Relaxed point defects in Mg4Te3S (Pmm2)

Each is one defect in a periodic cell, named by the atoms that it adds and removes. Nearby atoms may have rearranged, and its site needn't be the most stable one. Unless it was free, the lattice is the bulk crystal's, which may come from another functional.

One interstitial Cu atom (CuMg24S6Te18), relaxed in r2SCAN+rVV10 with the lattice free:
49
Lattice="-0.0229 8.8827 6.1626 0.003 -17.7646 -0.0011 13.3538 -0.0022 -0.0455" pbc="T T T"
Mg 13.334 -17.704 -0.032
Mg 13.334 -8.947 -0.037
Mg 4.605 -13.33 0.268
Mg 8.889 -4.446 0.345
Mg 8.84 -13.33 0.353
Mg 4.436 -4.445 0.354
Mg 13.339 -4.445 0.392
Mg 0.127 -13.321 0.467
S 2.47 -13.33 1.517
S 6.693 -13.329 1.612
S 11.046 -13.329 1.615
Te 2.203 -8.901 1.635
Te 6.656 -8.917 1.61
Te 11.107 -8.857 1.595
S 2.213 -4.445 1.599
S 6.669 -4.446 1.56
S 11.112 -4.446 1.567
Te 2.203 0.011 1.636
Te 6.653 0.023 1.609
Te 11.103 -0.033 1.598
Mg 2.197 -11.378 2.978
Mg 11.032 -11.258 2.996
Mg 2.207 -6.461 3.038
Mg 6.676 -6.472 2.979
Mg 11.116 -6.439 3.031
Mg 11.115 -2.453 3.029
Mg 2.207 -2.429 3.037
Mg 6.676 -2.421 2.981
Mg 11.026 2.369 2.999
Mg 2.206 2.485 2.981
Mg 6.622 -11.322 3.051
Mg 6.621 2.428 3.051
Cu 13.012 4.446 3.052
Te 4.463 -6.557 4.627
Te 4.462 -2.336 4.629
Te -0.007 -6.498 4.712
Te 8.883 -6.527 4.658
Te -0.008 -2.384 4.709
Te 8.883 -2.367 4.659
Te 4.391 2.337 4.699
Te 8.853 2.331 4.695
Te 13.325 2.358 4.67
Te 4.385 6.535 4.695
Te 8.854 6.541 4.693
Te 13.322 6.523 4.679
Mg 4.404 -8.873 6.125
Mg 8.845 -8.865 6.115
Mg 4.403 -0.02 6.128
Mg 8.845 -0.029 6.117

One interstitial He atom (HeMg32S8Te24), relaxed in r2SCAN+rVV10 with the lattice free:
65
Lattice="-8.8259 -8.8897 0 -8.8259 8.8897 0 26.4776 0 -12.3688" pbc="T T T"
Mg 13.248 -4.449 -12.056
Mg 17.658 -4.449 -12.056
Mg 13.248 4.443 -12.056
Mg 17.658 4.443 -12.056
S 15.453 -4.45 -10.808
S 11.04 -4.448 -10.812
Te 15.453 -0.003 -10.759
S 11.04 4.442 -10.812
S 15.453 4.444 -10.808
Te 6.627 -0.003 -10.736
Te 11.063 -0.003 -10.743
Te 19.843 -0.003 -10.743
Mg 11.04 -6.45 -9.36
Mg 6.627 -2.441 -9.354
Mg 11.041 -2.446 -9.36
Mg 15.453 -2.44 -9.365
Mg 6.627 2.434 -9.354
Mg 11.041 2.439 -9.36
Mg 15.453 2.433 -9.365
Mg 11.04 6.444 -9.36
Te 8.834 -6.532 -7.698
Te 4.418 -2.355 -7.692
Te 8.837 -2.355 -7.692
Te 13.247 -2.364 -7.698
Te 4.418 2.348 -7.692
Te 8.837 2.348 -7.692
Te 13.247 2.357 -7.698
Te 8.834 6.526 -7.698
Mg 0.022 -0.003 -6.274
Mg 4.42 -0.003 -6.251
Mg 8.835 -0.003 -6.251
Mg 13.233 -0.003 -6.274
Mg 0.011 -4.45 -5.863
Mg 4.418 -4.446 -5.863
Mg 0.011 4.444 -5.863
Mg 4.418 4.439 -5.863
S -2.198 -4.453 -4.624
S 2.214 -4.448 -4.618
Te -6.609 -0.003 -4.582
Te -2.198 -0.003 -4.634
Te 2.213 -0.003 -4.582
Te 6.627 -0.003 -4.582
S -2.198 4.447 -4.624
S 2.214 4.442 -4.618
Mg -2.198 -6.463 -3.178
Mg -6.611 -2.435 -3.176
Mg -2.198 -2.436 -3.196
Mg 2.214 -2.435 -3.176
Mg -6.611 2.428 -3.176
Mg -2.198 2.43 -3.196
Mg 2.214 2.428 -3.176
Mg -2.198 6.457 -3.178
He -2.198 -0.003 -1.564
Te -4.404 -6.544 -1.511
Te -8.819 -2.352 -1.511
Te -4.408 -2.349 -1.508
Te 0.012 -2.349 -1.508
Te -8.819 2.346 -1.511
Te -4.408 2.343 -1.508
Te 0.012 2.343 -1.508
Te -4.404 6.538 -1.511
Mg -13.225 -0.003 -0.066
Mg -8.824 -0.003 -0.066
Mg -4.431 -0.003 -0.028
Mg 0.035 -0.003 -0.028

One interstitial Na atom (Mg32NaS8Te24), relaxed in r2SCAN+rVV10 with the lattice free:
65
Lattice="-8.8607 -8.9129 0 -8.8607 8.9129 0 26.582 0 -12.341" pbc="T T T"
Mg 13.064 0.006 -12.182
Mg 17.955 0.006 -12.182
Mg 13.304 -4.435 -11.98
Mg 17.716 -4.435 -11.98
Mg 13.303 4.447 -11.98
Mg 17.716 4.447 -11.98
S 11.079 -4.45 -10.778
S 15.51 -4.45 -10.766
Te 15.51 0.006 -10.761
S 11.079 4.462 -10.777
S 15.51 4.462 -10.766
Te 6.649 0.006 -10.709
Te 10.909 0.006 -10.593
Te 20.11 0.006 -10.593
Mg 11.112 -6.421 -9.295
Mg 11.047 -2.48 -9.295
Mg 6.649 -2.439 -9.327
Mg 15.51 -2.443 -9.335
Mg 6.649 2.451 -9.327
Mg 11.047 2.492 -9.295
Mg 15.51 2.455 -9.335
Mg 11.112 6.433 -9.295
Te 8.869 -6.564 -7.681
Te 13.289 -2.336 -7.681
Te 13.289 2.349 -7.681
Te 8.869 6.576 -7.681
Te 4.455 -2.378 -7.626
Te 8.843 -2.378 -7.626
Te 4.455 2.39 -7.626
Te 8.843 2.39 -7.626
Mg 0.007 0.006 -6.215
Mg 4.397 0.006 -6.233
Mg 8.901 0.006 -6.233
Mg 13.291 0.006 -6.215
Mg 4.415 -4.495 -5.82
Mg 0.022 -4.406 -5.82
Mg 0.022 4.418 -5.82
Mg 4.415 4.507 -5.82
S 2.219 -4.45 -4.574
S -2.212 -4.351 -4.631
Te -2.212 0.006 -4.56
Te 6.649 0.006 -4.587
S -2.212 4.363 -4.631
S 2.219 4.462 -4.574
Te -6.637 0.006 -4.544
Te 2.214 0.006 -4.544
Mg -2.212 -6.341 -3.274
Mg -2.212 6.353 -3.274
Mg -6.658 -2.426 -3.161
Mg 2.234 -2.426 -3.161
Mg -6.658 2.438 -3.161
Mg 2.234 2.438 -3.161
Mg -2.212 -2.39 -3.136
Mg -2.212 2.402 -3.136
Na -11.072 0.006 -1.565
Te -4.395 -6.607 -1.473
Te -4.444 -2.372 -1.483
Te 0.021 -2.372 -1.483
Te -8.889 -2.294 -1.473
Te -8.889 2.306 -1.473
Te -4.444 2.384 -1.483
Te 0.021 2.384 -1.483
Te -4.395 6.619 -1.473
Mg -4.382 0.006 -0.067
Mg -0.042 0.006 -0.067

One interstitial Zn atom (Mg32S8Te24Zn), relaxed in r2SCAN+rVV10 with the lattice free:
65
Lattice="-8.8138 -8.9265 -0.0312 -8.8138 8.9265 0.0312 26.4415 -0.0438 -12.3958" pbc="T T T"
Mg 17.629 -0.061 -12.311
Mg 13.242 -4.493 -12.102
Mg 17.629 -4.493 -12.055
Mg 13.202 4.433 -12.07
Mg 17.629 4.474 -11.987
S 11.055 -4.491 -10.836
S 15.423 -4.479 -10.819
Te 6.597 -0.022 -10.807
Te 11.033 -0.022 -10.807
S 11.021 4.448 -10.788
S 15.389 4.435 -10.804
Te 15.41 -0.056 -10.676
Te 19.848 -0.056 -10.676
Mg 11.024 -6.502 -9.381
Mg 6.552 -2.463 -9.439
Mg 11.078 -2.463 -9.439
Mg 6.594 2.406 -9.396
Mg 11.036 2.406 -9.396
Mg 15.42 2.425 -9.35
Mg 15.443 -2.511 -9.299
Mg 11.001 6.416 -9.268
Te 8.815 -2.572 -7.843
Te 8.815 2.279 -7.766
Te 8.815 -6.651 -7.717
Te 4.433 -2.315 -7.686
Te 13.197 -2.315 -7.686
Te 4.421 2.418 -7.677
Te 13.21 2.418 -7.677
Te 8.815 6.405 -7.562
Mg 8.815 -0.225 -6.535
Mg 0.001 -0.097 -6.258
Mg 4.407 0.054 -6.269
Mg 13.224 0.054 -6.269
Mg 4.468 -4.406 -5.862
Mg 0.001 4.368 -5.852
Mg 4.348 4.52 -5.831
Mg 0.001 -4.644 -5.671
Zn 0.001 -7.11 -4.654
S -2.333 -4.317 -4.601
S 2.335 -4.317 -4.601
Te -6.664 -0.023 -4.613
Te 6.667 -0.023 -4.613
Te -2.213 0.056 -4.58
Te 2.215 0.056 -4.58
S -2.159 4.47 -4.579
S 2.162 4.47 -4.579
Mg -2.114 -6.306 -3.161
Mg -6.647 -2.454 -3.16
Mg -2.249 -2.349 -3.155
Mg 2.252 -2.349 -3.155
Mg -2.209 2.459 -3.137
Mg 2.212 2.459 -3.137
Mg -6.697 2.621 -3.129
Mg -2.164 6.472 -3.129
Te -4.366 -6.554 -1.537
Te 0.001 -2.353 -1.515
Te -8.813 -2.32 -1.453
Te -4.451 -2.314 -1.488
Te -4.446 2.373 -1.506
Te 0.001 2.387 -1.47
Te -4.361 6.613 -1.456
Te -8.813 2.351 -1.291
Mg 0.001 0.006 -0.071
Mg -13.166 0.03 -0.037
Mg -4.46 0.03 -0.037

One interstitial F atom (FMg32S8Te24, net moment 0.3 μB), relaxed in r2SCAN+rVV10 with the lattice free:
65
Lattice="-8.7072 -8.9033 -0.0065 -8.7103 8.9064 0.0055 26.1255 -0.013 -12.4774" pbc="T T T"
Mg 17.406 -0.156 -12.372
Mg 13.036 -4.518 -12.177
Mg 13.076 4.387 -12.176
Mg 17.407 -4.525 -12.13
Mg 17.411 4.462 -12.048
S 15.216 -4.502 -10.888
Te 6.496 -0.016 -10.892
Te 10.899 -0.016 -10.891
S 10.895 4.403 -10.89
S 10.898 -4.469 -10.84
S 15.213 4.434 -10.837
Te 15.199 -0.07 -10.718
Te 19.616 -0.072 -10.721
Mg 6.504 -2.431 -9.452
Mg 10.896 -2.43 -9.452
Mg 6.509 2.391 -9.454
Mg 10.885 2.393 -9.458
Mg 10.876 -6.489 -9.411
Mg 15.255 -2.541 -9.366
Mg 15.234 2.417 -9.403
Mg 10.854 6.363 -9.367
Te 8.701 -2.398 -7.766
Te 8.7 2.296 -7.801
Te 8.703 -6.613 -7.71
Te 13.036 -2.355 -7.728
Te 4.361 -2.348 -7.731
Te 4.352 2.346 -7.717
Te 13.042 2.344 -7.722
Te 8.703 6.386 -7.629
Mg -0.002 -0.098 -6.306
Mg 4.35 -0.007 -6.281
Mg 8.703 -0.036 -6.325
Mg 13.061 -0.009 -6.285
Mg 4.413 -4.444 -5.907
Mg -0.008 4.417 -5.904
Mg 4.282 4.46 -5.897
Mg -0.009 -4.702 -5.715
S -2.314 -4.342 -4.654
S 2.3 -4.345 -4.654
Te -6.541 -0.061 -4.59
Te 6.535 -0.061 -4.587
Te -2.178 0.02 -4.572
Te 2.17 0.02 -4.568
S -2.156 4.433 -4.607
S 2.137 4.431 -4.605
F -0.003 -6.206 -4.382
Mg -1.759 -6.42 -3.418
Mg -6.957 2.482 -3.407
Mg -6.545 -2.464 -3.176
Mg -2.233 -2.41 -3.182
Mg 2.221 -2.416 -3.178
Mg -2.268 2.434 -3.152
Mg -2.18 6.442 -3.172
Mg 2.248 2.435 -3.149
Te -4.135 -6.556 -1.599
Te -4.58 2.353 -1.588
Te -8.717 -2.399 -1.459
Te -0.009 -2.422 -1.51
Te -4.388 -2.349 -1.455
Te -0.011 2.322 -1.507
Te -4.331 6.556 -1.445
Te -8.72 2.252 -1.184
Mg -12.999 0.042 -0.086
Mg -4.438 0.041 -0.09
Mg -0.011 -0.047 -0.099

One interstitial O atom (Mg32OS8Te24), relaxed in r2SCAN+rVV10 with the lattice free:
65
Lattice="-8.7973 -8.9208 0.0276 -8.722 8.846 0.011 -26.2519 -0.1005 -12.3963" pbc="T T T"
Mg -35.22 -0.507 -12.276
Mg -30.638 -4.561 -12.093
Mg -30.621 4.296 -12.131
Mg -35.038 -4.697 -12.049
Mg -34.986 4.338 -11.877
Te -28.52 -0.108 -10.854
S -32.83 -4.581 -10.817
S -28.497 -4.537 -10.755
Te -32.884 -0.078 -10.778
Te -24.102 -0.068 -10.83
S -28.441 4.284 -10.831
S -32.742 4.358 -10.74
Te -37.359 -0.215 -10.633
Mg -32.833 -2.555 -9.382
Mg -28.497 -2.492 -9.365
Mg -24.044 -2.456 -9.356
Mg -28.443 2.276 -9.383
Mg -24.066 2.337 -9.379
Mg -28.492 -6.565 -9.334
Mg -32.804 2.337 -9.315
Mg -28.485 6.251 -9.328
Te -26.288 -6.636 -7.676
Te -30.667 -2.447 -7.675
Te -26.275 -2.45 -7.72
Te -30.61 2.201 -7.663
Te -26.256 2.244 -7.691
Te -21.885 2.249 -7.684
Te -26.234 6.462 -7.748
Te -21.911 -2.426 -7.626
Mg -17.494 -0.065 -6.255
Mg -30.634 -0.126 -6.184
Mg -26.261 -0.12 -6.249
Mg -21.883 -0.072 -6.187
Mg -21.926 -4.546 -5.851
Mg -17.536 -4.453 -5.918
Mg -21.863 4.36 -5.886
Mg -17.477 4.388 -5.885
S -19.722 -4.465 -4.671
S -15.342 -4.425 -4.696
Te -10.905 -0.05 -4.567
S -19.668 4.365 -4.637
S -15.298 4.366 -4.6
Te -24.098 -0.095 -4.535
Te -19.664 -0.079 -4.544
Te -15.312 -0.048 -4.548
Mg -15.647 -6.428 -3.289
Mg -10.606 2.452 -3.289
Mg -19.736 -2.519 -3.164
Mg -15.336 -2.492 -3.174
Mg -10.986 -2.485 -3.198
Mg -19.663 2.369 -3.161
Mg -15.289 6.397 -3.184
Mg -15.184 2.373 -3.124
O -8.754 2.601 -2.786
Te -13.244 -6.517 -1.653
Te -12.859 2.325 -1.551
Te -17.535 -2.585 -1.477
Te -8.783 -2.543 -1.527
Te -13.151 -2.375 -1.484
Te -17.438 2.185 -1.498
Te -13.121 6.511 -1.485
Te -8.304 2.052 -0.877
Mg -4.475 0.091 -0.165
Mg -17.567 -0.18 -0.075
Mg -13.166 -0.004 -0.08
